Relaxed structures: ZnTe/MgSe0.5625Te0.4375 on ZnTe(110)

Each layer is strained to the substrate's lattice, and an alloy is one quasirandom cell.

Bulk MgSe0.5625Te0.4375, strained in its (110) plane (16 Mg, 9 Se and 7 Te atoms), relaxed in r2SCAN+rVV10:
32
Lattice="8.6083 0 0 0 12.174 0 0 0 8.8001" pbc="T T T"
Mg 4.171 0.163 1.121
Mg 0.121 0.015 1.212
Se 2.162 4.507 1.178
Se 6.447 4.502 1.162
Mg 0.002 5.926 1.211
Mg 4.304 5.927 1.23
Se 2.19 10.689 1.169
Te 6.413 10.709 1.17
Mg 6.434 2.913 3.185
Se 0.043 7.545 3.236
Se 4.268 7.528 3.242
Mg 2.178 9.044 3.165
Se 0.031 1.58 3.252
Se 4.24 1.582 3.278
Mg 2.133 3.067 3.325
Mg 6.442 8.918 3.274
Mg 0.002 0.125 5.364
Te 6.45 4.515 5.437
Mg 0.117 6.087 5.365
Mg 4.189 6.089 5.364
Te 2.187 10.647 5.437
Te 6.42 10.662 5.429
Mg 4.296 0.246 5.501
Se 2.161 4.527 5.454
Te 0.054 1.572 7.725
Se 4.26 1.602 7.74
Mg 2.256 3.235 7.719
Te 0.053 7.513 7.74
Te 4.275 7.496 7.746
Mg 6.464 9.15 7.72
Mg 6.363 3.084 7.814
Mg 2.173 9.271 7.836

A superlattice of the two layers (32 Mg, 18 Se, 46 Te and 32 Zn atoms), relaxed in r2SCAN:
128
Lattice="8.6083 0 0 0 12.174 0 0 0 34.8168" pbc="T T T"
Zn 4.296 0.148 1.015
Zn 0.008 0.083 1.114
Te 2.166 4.601 1.111
Zn 0.013 6.107 1.111
Zn 4.298 6.127 1.147
Te 2.17 10.769 1.139
Te 6.439 10.779 1.126
Te 6.449 4.617 1.155
Te 4.307 1.601 3.233
Te -0.001 7.692 3.23
Te -0.001 1.601 3.271
Zn 2.153 3.111 3.275
Zn 6.456 3.118 3.308
Te 4.306 7.695 3.261
Zn 2.156 9.212 3.271
Zn 6.453 9.224 3.263
Zn 0.003 0.078 5.419
Zn 4.305 0.074 5.395
Te 2.153 4.648 5.419
Te 6.459 4.654 5.443
Zn 0.004 6.179 5.404
Zn 4.304 6.172 5.417
Te 2.152 10.727 5.431
Te 6.46 10.729 5.426
Te 0.001 1.603 7.575
Te 4.304 1.599 7.56
Zn 2.153 3.126 7.577
Zn 6.456 3.124 7.59
Te 0.002 7.687 7.572
Te 4.303 7.687 7.577
Zn 2.153 9.211 7.59
Zn 6.456 9.206 7.578
Zn 0 0.081 9.728
Zn 4.303 0.083 9.725
Te 2.152 4.638 9.743
Zn 0.002 6.165 9.728
Zn 4.302 6.165 9.731
Te 2.152 10.731 9.749
Te 6.456 10.733 9.728
Te 6.455 4.641 9.752
Te 4.305 1.595 11.892
Te 8.606 1.596 11.888
Zn 2.152 3.114 11.904
Zn 6.455 3.121 11.914
Te 0 7.688 11.884
Te 4.303 7.689 11.883
Zn 2.152 9.213 11.913
Zn 6.455 9.213 11.884
Zn 8.605 0.091 14.047
Zn 0.006 6.167 14.033
Zn 4.293 6.168 14.03
Te 6.454 10.731 14.041
Zn 4.303 0.091 14.059
Te 2.151 4.636 14.062
Te 6.453 4.642 14.073
Te 2.15 10.735 14.079
Zn 6.456 9.151 16.146
Te 0.01 1.613 16.203
Te 4.292 1.606 16.23
Zn 2.153 3.149 16.245
Zn 6.453 3.127 16.242
Te 0.014 7.65 16.202
Te 4.289 7.652 16.195
Zn 2.152 9.203 16.227
Se 2.15 4.487 18.346
Se 6.458 4.489 18.31
Se 2.152 10.541 18.323
Mg 0.004 5.917 18.398
Mg 4.3 5.909 18.38
Te 6.457 10.562 18.357
Mg 0.128 12.106 18.425
Mg 4.177 12.105 18.475
Mg 6.45 2.868 20.312
Mg 2.157 8.946 20.345
Se 0.043 1.527 20.43
Se 4.261 7.449 20.44
Se 4.262 1.515 20.5
Mg 2.158 3.002 20.465
Se 0.045 7.446 20.474
Mg 6.453 8.808 20.49
Mg 0.007 0.081 22.543
Mg 4.182 5.999 22.545
Se 2.17 4.424 22.624
Te 6.442 4.425 22.601
Mg 0.125 5.968 22.573
Te 2.182 10.59 22.593
Te 6.423 10.61 22.599
Mg 4.292 0.189 22.712
Te 0.038 1.501 24.914
Se 4.258 1.52 24.942
Mg 2.253 3.141 24.881
Te 0.041 7.432 24.916
Te 4.263 7.434 24.908
Mg 6.459 9.072 24.869
Mg 6.348 3.016 24.988
Mg 2.149 9.194 24.976
Mg 4.181 0.045 27.088
Se 2.169 4.449 27.119
Se 6.439 4.454 27.116
Se 2.18 10.601 27.112
Te 6.429 10.604 27.142
Mg 0.005 5.857 27.188
Mg 4.3 5.886 27.2
Mg 0.122 12.115 27.195
Mg 6.446 2.855 29.116
Mg 2.162 8.953 29.099
Se 0.043 1.525 29.213
Se 4.262 1.501 29.221
Mg 2.165 2.988 29.237
Se 0.044 7.447 29.224
Se 4.263 7.456 29.227
Mg 6.452 8.824 29.258
Mg 0.001 0.068 31.321
Mg 0.12 5.979 31.347
Mg 4.188 6.009 31.343
Te 2.178 10.591 31.333
Mg 4.298 0.166 31.441
Se 2.171 4.433 31.378
Te 6.442 4.433 31.379
Te 6.427 10.597 31.386
Mg 2.268 3.078 33.587
Te 0.025 1.484 33.702
Se 4.272 1.469 33.695
Mg 6.334 2.977 33.727
Te 0.017 7.477 33.683
Te 4.291 7.479 33.702
Mg 6.46 9.147 33.71
Mg 2.151 9.181 33.695
